Relaxed structures: P-4m2 AlInP2(100) [zincblende (110)] on Pnma MoO3(100)

2 cells of AlInP2(100) on 3 of MoO3(100), with [010] along [001]; the film is strained by −2.5% and −2.8% in the plane and +2.0% along its normal. The learned potential PET-MAD placed the film on the substrate, for up to three pairs of terminations. DFT then relaxed up to 6 Å on each side of the interface, with the rest of the substrate held and the rest of the film rigid, and the same atoms of each slab alone.

The interface (10 Al, 10 In, 18 Mo, 54 O and 20 P atoms), relaxed in r2SCAN+rVV10:
112
Lattice="0 3.9015 0 -11.0606 0 0 0 0 53.76" pbc="T T F"
O -10.141 0.112 6.91
O -6.455 0.112 6.91
O -2.768 0.112 6.91
Mo -10.141 0.282 8.566
Mo -6.454 0.282 8.566
Mo -2.768 0.282 8.566
O -10.143 2.015 8.783
O -6.456 2.015 8.783
O -2.769 2.015 8.783
O -8.299 3.886 9.107
O -4.612 3.886 9.107
O -0.925 3.886 9.107
O -10.143 0.001 10.944
O -6.456 0.001 10.944
O -2.77 0.001 10.944
O -8.3 1.88 11.244
O -4.614 1.88 11.244
O -0.927 1.88 11.244
Mo -8.297 3.609 11.472
Mo -4.61 3.609 11.472
Mo -0.923 3.609 11.472
O -8.296 3.767 13.136
O -4.609 3.767 13.136
O -0.922 3.767 13.136
O -10.139 1.817 13.731
O -6.452 1.817 13.731
O -2.765 1.817 13.731
Mo -10.139 1.651 15.397
Mo -6.452 1.651 15.397
Mo -2.765 1.651 15.397
O -10.139 3.819 15.62
O -6.452 3.819 15.62
O -2.765 3.819 15.62
O -8.296 1.95 15.928
O -4.609 1.95 15.928
O -0.922 1.95 15.928
O -10.139 1.951 17.748
O -6.452 1.951 17.748
O -2.765 1.951 17.748
O -8.296 0.082 18.056
O -4.609 0.082 18.056
O -0.922 0.082 18.056
Mo -8.296 2.25 18.279
Mo -4.609 2.25 18.279
Mo -0.922 2.25 18.279
O -8.296 2.085 19.945
O -4.609 2.085 19.945
O -0.922 2.085 19.945
O -10.139 0.134 20.54
O -6.452 0.134 20.54
O -2.765 0.134 20.54
Mo -10.13 0.301 22.204
Mo -6.462 0.299 22.202
Mo -2.765 0.313 22.198
O -10.087 2.039 22.408
O -6.471 2.039 22.426
O -2.796 2.049 22.394
O -0.909 0.05 22.681
O -8.27 0.021 22.847
O -4.645 0.035 22.797
O -2.771 3.868 24.416
O -10.123 3.885 24.52
O -6.478 3.894 24.709
O -0.9 1.909 24.844
O -4.628 1.92 24.923
O -8.301 1.912 25.019
Mo -4.57 3.705 25.032
Mo -0.952 3.72 25.037
Mo -8.328 3.661 25.103
O -4.179 3.844 26.734
O -1.152 3.831 26.698
O -8.604 3.836 26.857
P -6.093 1.886 28.196
Al -9.608 3.842 28.354
Al -4.831 3.839 28.448
P -10.839 1.889 28.453
In -1.611 1.885 30.206
P -3.204 3.835 30.237
In -7.1 1.883 30.431
P -8.683 3.832 30.532
P -0.262 1.885 32.38
Al -4.329 3.834 32.365
P -5.639 1.883 32.462
Al -10.021 3.836 32.461
In -7.175 1.883 34.462
In -1.645 1.883 34.462
P -8.734 3.836 34.462
P -3.204 3.836 34.462
P -5.707 1.874 36.502
P -0.177 1.874 36.502
Al -9.944 3.827 36.502
Al -4.414 3.827 36.502
In -7.175 1.883 38.543
In -1.645 1.883 38.543
P -8.734 3.836 38.543
P -3.204 3.836 38.543
P -5.707 1.874 40.584
P -0.177 1.874 40.584
Al -9.944 3.827 40.583
Al -4.414 3.827 40.583
In -7.195 1.877 42.587
In -1.665 1.877 42.587
P -8.761 3.828 42.639
P -3.23 3.828 42.639
P -5.73 1.876 44.65
P -0.2 1.876 44.65
Al -9.961 3.827 44.721
Al -4.431 3.827 44.721
In -7.598 1.877 46.279
In -2.067 1.877 46.279
P -8.958 3.827 46.868
P -3.428 3.827 46.868

The strained slab of P-4m2 AlInP2(100) [zincblende (110)] alone (10 Al, 10 In and 20 P atoms), relaxed in r2SCAN+rVV10:
40
Lattice="0 3.9015 0 -11.0606 0 0 0 0 32" pbc="T T F"
P -5.689 1.871 6.571
P -0.158 1.872 6.571
Al -10.178 3.822 7.288
Al -4.647 3.822 7.288
In -6.995 1.871 8.772
In -1.465 1.871 8.772
P -8.561 3.821 8.967
P -3.031 3.821 8.967
P -5.594 1.87 10.912
P -0.063 1.87 10.912
Al -9.812 3.821 10.984
Al -4.281 3.821 10.984
In -7.025 1.868 12.995
In -1.494 1.868 12.995
P -8.583 3.822 12.995
P -3.053 3.822 12.995
P -5.556 1.859 15.036
P -0.026 1.859 15.036
Al -9.794 3.812 15.035
Al -4.263 3.812 15.035
In -7.025 1.868 17.076
In -1.494 1.868 17.076
P -8.583 3.822 17.076
P -3.053 3.822 17.076
P -5.556 1.859 19.117
P -0.026 1.859 19.117
Al -9.794 3.812 19.116
Al -4.263 3.812 19.116
In -7.044 1.862 21.12
In -1.514 1.862 21.12
P -8.61 3.813 21.172
P -3.079 3.813 21.172
P -5.579 1.862 23.183
P -0.049 1.862 23.183
Al -9.811 3.812 23.254
Al -4.28 3.812 23.254
In -7.447 1.862 24.812
In -1.916 1.862 24.812
P -8.807 3.813 25.401
P -3.277 3.813 25.401

The interface (10 Al, 10 In, 18 Mo, 54 O and 20 P atoms), relaxed in r2SCAN+rVV10:
112
Lattice="0 3.9015 0 -11.0606 0 0 0 0 53.76" pbc="T T F"
O -10.141 0.112 6.624
O -6.455 0.112 6.624
O -2.768 0.112 6.624
Mo -10.141 0.282 8.28
Mo -6.454 0.282 8.28
Mo -2.768 0.282 8.28
O -10.143 2.015 8.497
O -6.456 2.015 8.497
O -2.769 2.015 8.497
O -8.299 3.886 8.821
O -4.612 3.886 8.821
O -0.925 3.886 8.821
O -10.143 0.001 10.658
O -6.456 0.001 10.658
O -2.77 0.001 10.658
O -8.3 1.88 10.958
O -4.614 1.88 10.958
O -0.927 1.88 10.958
Mo -8.297 3.609 11.186
Mo -4.61 3.609 11.186
Mo -0.923 3.609 11.186
O -8.296 3.767 12.851
O -4.609 3.767 12.851
O -0.922 3.767 12.851
O -10.139 1.817 13.446
O -6.452 1.817 13.446
O -2.765 1.817 13.446
Mo -10.139 1.651 15.112
Mo -6.452 1.651 15.112
Mo -2.765 1.651 15.112
O -10.139 3.819 15.334
O -6.452 3.819 15.334
O -2.765 3.819 15.334
O -8.296 1.95 15.642
O -4.609 1.95 15.642
O -0.922 1.95 15.642
O -10.139 1.951 17.462
O -6.452 1.951 17.462
O -2.765 1.951 17.462
O -8.296 0.082 17.771
O -4.609 0.082 17.771
O -0.922 0.082 17.771
Mo -8.296 2.25 17.993
Mo -4.609 2.25 17.993
Mo -0.922 2.25 17.993
O -8.296 2.085 19.659
O -4.609 2.085 19.659
O -0.922 2.085 19.659
O -10.139 0.134 20.254
O -6.452 0.134 20.254
O -2.765 0.134 20.254
Mo -10.151 0.294 21.916
Mo -6.445 0.314 21.913
Mo -2.749 0.293 21.916
O -10.153 2.031 22.145
O -6.464 2.045 22.109
O -2.731 2.031 22.138
O -4.589 0.028 22.42
O -8.319 0.023 22.481
O -0.908 0.011 22.517
O -6.453 3.885 24.127
O -2.754 3.892 24.31
O -10.155 3.895 24.391
O -8.31 1.892 24.587
O -4.597 1.881 24.567
O -0.924 1.899 24.709
Mo -8.271 3.639 24.741
Mo -4.643 3.638 24.763
Mo -0.944 3.642 24.878
O -7.917 3.819 26.397
O -4.891 3.791 26.409
O -1.052 3.807 26.58
P -3.622 1.856 28.331
P -9.6 1.855 28.365
In -2.172 3.807 28.642
In -8.133 3.806 28.698
Al -4.851 1.856 30.329
P -6.2 3.807 30.321
Al -10.417 1.857 30.531
P -0.648 3.808 30.619
P -3.774 1.853 32.491
In -7.597 3.803 32.452
P -9.175 1.852 32.554
In -2.218 3.803 32.558
Al -10.449 1.848 34.557
Al -4.919 1.848 34.557
P -6.212 3.796 34.557
P -0.681 3.796 34.557
P -9.239 1.857 36.598
P -3.708 1.857 36.598
In -7.68 3.805 36.598
In -2.15 3.805 36.598
Al -10.449 1.848 38.638
Al -4.919 1.848 38.638
P -6.212 3.796 38.638
P -0.681 3.796 38.638
P -9.239 1.857 40.679
P -3.708 1.857 40.679
In -7.68 3.805 40.679
In -2.15 3.805 40.679
Al -10.472 1.859 42.685
Al -4.942 1.859 42.685
P -6.245 3.81 42.753
P -0.715 3.81 42.753
P -9.217 1.857 44.694
P -3.687 1.857 44.694
In -7.658 3.807 44.885
In -2.128 3.807 44.885
Al -10.829 1.861 46.374
Al -5.299 1.861 46.374
P -6.337 3.81 47.078
P -0.807 3.81 47.078

The strained slab of P-4m2 AlInP2(100) [zincblende (110)] alone (10 Al, 10 In and 20 P atoms), relaxed in r2SCAN+rVV10:
40
Lattice="0 3.9015 0 -11.0606 0 0 0 0 32" pbc="T T F"
P -9.429 1.858 6.585
P -3.899 1.858 6.585
In -8.053 3.809 7.159
In -2.523 3.809 7.159
Al -10.42 1.858 8.735
Al -4.889 1.858 8.735
P -6.199 3.808 8.806
P -0.669 3.808 8.806
P -9.238 1.858 10.826
P -3.708 1.858 10.826
In -7.671 3.808 10.864
In -2.141 3.809 10.864
Al -10.424 1.857 12.883
Al -4.894 1.857 12.883
P -6.187 3.805 12.883
P -0.657 3.805 12.883
P -9.214 1.867 14.923
P -3.684 1.867 14.923
In -7.655 3.815 14.924
In -2.125 3.815 14.924
Al -10.424 1.857 16.964
Al -4.894 1.857 16.964
P -6.187 3.805 16.964
P -0.657 3.805 16.964
P -9.214 1.867 19.004
P -3.684 1.867 19.004
In -7.655 3.815 19.005
In -2.125 3.815 19.005
Al -10.447 1.869 21.011
Al -4.917 1.869 21.011
P -6.22 3.819 21.078
P -0.69 3.819 21.078
P -9.192 1.866 23.02
P -3.662 1.866 23.02
In -7.633 3.816 23.211
In -2.103 3.816 23.211
Al -10.805 1.87 24.699
Al -5.274 1.87 24.699
P -6.313 3.819 25.403
P -0.782 3.819 25.403
